Relaxed structures: Ag2Zn2AlGaTe6

In Ag2Zn2AlGaTe6, every Te atom was replaced by S or Se. Each began in the structure of Ag2Zn2AlGaTe6, and the atoms and the lattice relaxed within its symmetry.

Ag2Zn2AlGaTe6 (P1), relaxed in r2SCAN+D4:
12
Lattice="7.2516 2.1645 -0.0324 -4.5614 2.1645 -5.6426 -2.6902 4.3291 5.675" pbc="T T T"
Te -1.337 4.332 -2.458
Zn -3.943 4.334 -1.863
Te 2.74 4.329 -0.509
Te -4.505 6.495 -0.461
Ag 0.009 4.333 -0.027
Te -0.689 2.164 1.526
Te -0.712 6.493 1.54
Ga 4.004 4.331 1.785
Al -3.266 6.492 1.843
Te 3.227 6.49 3.188
Zn 0.621 6.49 3.775
Ag -2.681 4.323 5.651

Ag2Zn2AlGaS6 (P1), relaxed in PBEsol:
12
Lattice="6.4026 1.8916 -0.0473 -4.0129 1.8912 -4.9997 -2.3893 3.7823 5.0468" pbc="T T T"
S -1.198 3.775 -2.25
Zn 2.922 1.888 -1.685
Zn -3.484 3.786 -1.632
S 2.471 3.783 -0.434
S -3.905 5.674 -0.366
Ag 0.007 3.791 -0.068
S -0.652 1.891 1.417
S -0.681 5.674 1.433
Ga 3.532 3.784 1.582
Al -2.882 5.672 1.652
S 2.822 5.682 2.758
Ag -2.362 3.773 4.986

Ag2Zn2AlGaS6 (P1), relaxed in r2SCAN:
12
Lattice="6.4594 1.896 -0.0596 -4.0393 1.8957 -5.052 -2.42 3.7916 5.1115" pbc="T T T"
S -1.214 3.781 -2.305
Zn 2.949 1.891 -1.709
Zn -3.512 3.796 -1.645
S 2.527 3.792 -0.436
S -3.907 5.687 -0.355
Ag 0.016 3.807 -0.076
S -0.684 1.896 1.464
S -0.719 5.688 1.485
Ga 3.559 3.793 1.596
Al -2.916 5.686 1.675
S 2.83 5.698 2.753
Ag -2.386 3.777 5.04

Ag2Zn2AlGaSe6 (P1), relaxed in r2SCAN+D4:
12
Lattice="6.7511 1.9909 -0.0566 -4.2261 1.9907 -5.2766 -2.5246 3.9808 5.3328" pbc="T T T"
Se -1.262 3.976 -2.371
Zn 3.085 1.987 -1.783
Zn -3.669 3.986 -1.721
Se 2.606 3.982 -0.464
Se -4.122 5.972 -0.387
Ag 0.008 3.993 -0.065
Se -0.684 1.99 1.495
Se -0.718 5.971 1.516
Ga 3.726 3.983 1.663
Al -3.043 5.971 1.744
Se 2.97 5.979 2.912
Ag -2.501 3.966 5.272
